Relaxed structures: Fm-3m Au(110) on Pmn21 Te2SO7(010)

10 cells of Au(110) on 3 of Te2SO7(010), with [1-1-2] along [101]; the film is strained by +3.3% and −1.5% in the plane and −1.0% along its normal. The learned potential PET-MAD placed the film on the substrate, for up to three pairs of terminations. DFT then relaxed up to 6 Å on each side of the interface, with the rest of the substrate held and the rest of the film rigid, and the same atoms of each slab alone.

The interface (Au80O126S18Te36), relaxed in r2SCAN+rVV10:
260
Lattice="4.5979 8.8242 0 -9.1958 8.8242 0 0 0 48" pbc="T T F"
O -4.279 4.415 6.555
O 0.319 4.415 6.555
O -4.279 13.239 6.555
S -0.27 4.416 7.843
S -4.868 13.24 7.843
S -0.27 13.24 7.843
O -1.135 3.195 8.058
O -5.73 5.638 8.06
O -1.132 5.638 8.06
O -5.733 12.019 8.058
O -1.135 12.019 8.058
O -5.73 14.462 8.06
O -3.867 4.413 8.973
O 0.731 4.413 8.973
O -3.867 13.237 8.973
Te -2.295 2.673 9.826
Te -2.302 6.148 9.834
Te 2.296 6.148 9.834
Te -6.893 11.497 9.826
Te -2.295 11.497 9.826
Te -2.302 14.972 9.834
O -0.623 1.97 10.441
O -5.231 6.855 10.448
O -0.633 6.855 10.448
O -5.221 10.794 10.441
O -0.623 10.794 10.441
O -5.231 15.679 10.448
O -1.781 4.411 10.495
O -6.379 13.235 10.495
O -1.781 13.235 10.495
O -7.51 11.227 11.749
O -2.912 11.227 11.749
O 1.686 11.227 11.749
O -2.92 6.41 11.756
O 1.678 6.41 11.756
O -8.683 8.822 11.786
O -4.085 8.822 11.786
O 0.513 8.822 11.786
O -2.92 15.234 11.756
Te -0.004 1.777 12.356
Te -4.606 7.047 12.361
Te -0.009 7.047 12.361
Te -4.602 10.601 12.356
Te -0.004 10.601 12.356
Te -4.607 15.871 12.361
O -4.462 4.412 13.353
O 0.136 4.412 13.353
O -4.462 13.236 13.353
O -6.175 8.824 13.482
O -1.577 8.824 13.482
O 3.021 8.824 13.482
O -3.496 7.604 14.273
O 1.102 7.604 14.273
O -8.094 10.044 14.273
O -3.496 10.044 14.273
O 1.102 10.044 14.273
O -3.496 16.428 14.273
S -7.258 8.824 14.478
S -2.66 8.824 14.478
S 1.938 8.824 14.478
S -0.361 4.412 14.724
S -4.959 13.236 14.724
S -0.361 13.236 14.724
O -1.197 3.192 14.929
O -5.795 5.632 14.929
O -1.197 5.632 14.929
O -5.795 12.016 14.929
O -1.197 12.016 14.929
O -5.795 14.456 14.929
O -3.876 4.412 15.72
O 0.722 4.412 15.72
O -3.876 13.236 15.72
O -6.761 8.824 15.849
O -2.163 8.824 15.849
O 2.435 8.824 15.849
Te -2.316 2.643 16.827
Te -2.316 6.181 16.827
Te 2.282 6.181 16.827
Te -6.914 11.467 16.827
Te -2.316 11.467 16.827
Te -2.316 15.005 16.827
O -0.596 2.091 17.412
O -1.881 4.412 17.436
O -5.194 6.733 17.412
O -0.596 6.733 17.412
O -5.194 10.915 17.412
O -0.596 10.915 17.412
O -6.479 13.236 17.436
O -1.881 13.236 17.436
O -5.194 15.557 17.412
O -2.895 6.503 18.721
O 1.703 6.503 18.721
O -8.778 8.824 18.697
O -4.18 8.824 18.697
O 0.418 8.824 18.697
O -7.493 11.145 18.721
O -2.895 11.145 18.721
O 1.703 11.145 18.721
O -2.895 15.327 18.721
Te -0.017 1.769 19.306
Te -4.615 7.055 19.306
Te -0.017 7.055 19.306
Te -4.615 10.593 19.306
Te -0.017 10.593 19.306
Te -4.615 15.879 19.306
O -4.462 4.412 20.284
O 0.136 4.412 20.284
O -4.462 13.236 20.284
O -6.175 8.824 20.413
O -1.577 8.824 20.413
O 3.021 8.824 20.413
O -3.496 7.604 21.204
O 1.102 7.604 21.204
O -8.094 10.044 21.204
O -3.496 10.044 21.204
O 1.102 10.044 21.204
O -3.496 16.428 21.204
S -7.258 8.824 21.409
S -2.66 8.824 21.409
S 1.938 8.824 21.409
S -0.361 4.412 21.654
S -4.959 13.236 21.654
S -0.361 13.236 21.654
O -1.197 3.192 21.86
O -5.795 5.632 21.86
O -1.197 5.632 21.86
O -5.795 12.016 21.86
O -1.197 12.016 21.86
O -5.795 14.456 21.86
O -3.876 4.412 22.65
O 0.722 4.412 22.65
O -3.876 13.236 22.65
O -6.753 8.823 22.779
O -2.16 8.827 22.783
O 2.436 8.824 22.782
Te -2.316 2.646 23.763
Te -2.306 6.187 23.765
Te 2.287 6.183 23.767
Te -6.911 11.468 23.76
Te -2.314 11.47 23.762
Te -2.308 15.009 23.762
O -1.803 4.415 24.337
O -6.4 13.237 24.338
O -1.799 13.239 24.337
O -0.629 2.012 24.369
O -5.221 6.817 24.371
O -0.617 6.811 24.373
O -5.227 10.835 24.367
O -0.627 10.841 24.37
O -5.221 15.637 24.375
O -8.668 8.835 25.605
O -4.059 8.831 25.608
O 0.522 8.832 25.609
O -2.93 6.376 25.666
O 1.665 6.375 25.666
O -7.545 11.291 25.657
O -2.935 11.29 25.661
O 1.655 11.283 25.661
O -2.936 15.2 25.662
Te -0.007 1.744 26.261
Te -4.592 7.1 26.265
Te 0.005 7.098 26.267
Te -4.596 10.566 26.264
Te -0.005 10.566 26.265
Te -4.593 15.926 26.262
O -6.199 8.842 26.953
O -1.571 8.831 27.033
O 2.999 8.832 26.994
O -7.975 10.049 28.038
O 1.199 10.049 28.045
O -3.4 10.057 28.047
O -3.39 7.623 28.057
O 1.204 7.618 28.054
O -3.372 16.444 28.051
S -7.104 8.836 28.172
S -2.528 8.843 28.212
S 2.069 8.835 28.192
O -6.332 8.848 29.372
O 2.806 8.848 29.415
O -1.822 8.855 29.452
Au 0.654 1.94 31.613
Au -0.623 4.52 31.578
Au -5.656 5.442 31.608
Au 3.115 6.245 31.612
Au -1.914 7.072 31.641
Au -3.543 9.995 31.628
Au 0.204 11.636 31.601
Au -4.815 12.521 31.572
Au -7.106 8.063 31.683
Au 1.492 9.044 31.674
Au 0.586 6.721 32.842
Au -4.482 7.662 32.784
Au 4.121 8.534 32.815
Au -1.002 9.426 32.839
Au -1.838 2.372 32.873
Au 1.877 4.102 32.869
Au -3.166 4.964 32.873
Au -6.01 10.326 32.875
Au -2.273 12.104 32.877
Au -3.6 14.681 32.88
Au 0.737 1.893 34.413
Au -0.639 4.56 34.406
Au -5.69 5.46 34.412
Au 3.031 6.334 34.412
Au -2.023 7.21 34.411
Au -7.062 8.088 34.423
Au 1.666 8.962 34.42
Au -3.394 9.843 34.411
Au 0.275 11.611 34.412
Au -4.779 12.505 34.407
Au -1.779 2.351 35.794
Au 1.891 4.115 35.789
Au -3.166 4.999 35.792
Au 0.499 6.761 35.791
Au -4.543 7.644 35.787
Au 4.2 8.525 35.79
Au -0.852 9.41 35.791
Au -5.908 10.296 35.796
Au -2.245 12.058 35.791
Au -3.634 14.707 35.797
Au 0.745 1.909 37.244
Au -0.635 4.556 37.244
Au 3.044 6.321 37.244
Au -2.014 7.204 37.244
Au -7.072 8.086 37.244
Au 1.664 8.968 37.244
Au -3.393 9.851 37.244
Au 0.285 11.616 37.244
Au -4.773 12.498 37.244
Au -1.094 14.263 37.244
Au -1.786 2.347 38.643
Au 1.893 4.112 38.643
Au -3.165 4.994 38.643
Au 0.513 6.759 38.643
Au -4.544 7.642 38.643
Au 4.192 8.524 38.643
Au -0.866 9.406 38.643
Au -5.924 10.289 38.643
Au -2.245 12.054 38.643
Au -3.625 14.701 38.643
Au 0.745 1.904 40.215
Au -0.635 4.552 40.215
Au 3.044 6.316 40.215
Au -2.014 7.199 40.215
Au -7.072 8.081 40.215
Au 1.664 8.964 40.215
Au -3.393 9.846 40.215
Au 0.285 11.611 40.215
Au -4.773 12.493 40.215
Au -1.094 14.258 40.215
Au -1.784 2.348 41.456
Au 1.895 4.113 41.456
Au -3.163 4.995 41.456
Au 0.515 6.76 41.456
Au -4.543 7.642 41.456
Au 4.194 8.525 41.456
Au -0.864 9.407 41.456
Au -5.922 10.29 41.456
Au -2.244 12.054 41.456
Au -3.623 14.702 41.456

The strained slab of Fm-3m Au(110) alone (Au80), relaxed in r2SCAN+rVV10:
80
Lattice="4.5979 8.8242 0 -9.1958 8.8242 0 0 0 23.04" pbc="T T F"
Au 0.814 1.94 6.625
Au -0.566 4.593 6.625
Au -5.625 5.467 6.624
Au 3.113 6.352 6.625
Au -1.942 7.229 6.624
Au -7.001 8.114 6.624
Au 1.737 9.001 6.624
Au -3.323 9.877 6.624
Au 0.353 11.645 6.624
Au -4.705 12.528 6.625
Au -1.715 2.384 7.852
Au 1.961 4.146 7.854
Au -3.098 5.027 7.856
Au 0.586 6.796 7.856
Au -4.473 7.672 7.852
Au 4.263 8.558 7.854
Au -0.796 9.438 7.853
Au -5.853 10.321 7.851
Au -2.177 12.085 7.853
Au -3.556 14.734 7.854
Au 0.808 1.942 9.42
Au -0.572 4.589 9.42
Au -5.63 5.471 9.42
Au 3.108 6.353 9.421
Au -1.954 7.237 9.421
Au -7.01 8.119 9.42
Au 1.728 9.003 9.42
Au -3.333 9.883 9.42
Au 0.347 11.647 9.42
Au -4.709 12.529 9.42
Au -1.723 2.384 10.798
Au 1.955 4.149 10.797
Au -3.103 5.031 10.798
Au 0.575 6.796 10.797
Au -4.484 7.678 10.797
Au 4.253 8.561 10.798
Au -0.804 9.443 10.797
Au -5.862 10.325 10.797
Au -2.183 12.089 10.798
Au -3.562 14.737 10.798
Au 0.804 1.942 12.253
Au -0.576 4.589 12.253
Au -5.633 5.472 12.253
Au 3.103 6.354 12.253
Au -1.955 7.237 12.253
Au -7.013 8.119 12.253
Au 1.723 9.002 12.253
Au -3.334 9.884 12.253
Au 0.344 11.649 12.253
Au -4.714 12.531 12.253
Au -1.727 2.38 13.652
Au 1.952 4.145 13.652
Au -3.106 5.027 13.652
Au 0.572 6.792 13.652
Au -4.485 7.675 13.652
Au 4.251 8.557 13.652
Au -0.807 9.44 13.652
Au -5.865 10.322 13.652
Au -2.186 12.087 13.652
Au -3.566 14.734 13.652
Au 0.804 1.937 15.224
Au -0.576 4.585 15.224
Au -5.633 5.467 15.224
Au 3.103 6.349 15.224
Au -1.955 7.232 15.224
Au -7.013 8.114 15.224
Au 1.723 8.997 15.224
Au -3.334 9.879 15.224
Au 0.344 11.644 15.224
Au -4.714 12.526 15.224
Au -1.725 2.381 16.465
Au 1.954 4.146 16.465
Au -3.104 5.028 16.465
Au 0.574 6.793 16.465
Au -4.483 7.675 16.465
Au 4.253 8.558 16.465
Au -0.805 9.44 16.465
Au -5.863 10.323 16.465
Au -2.184 12.087 16.465
Au -3.564 14.735 16.465
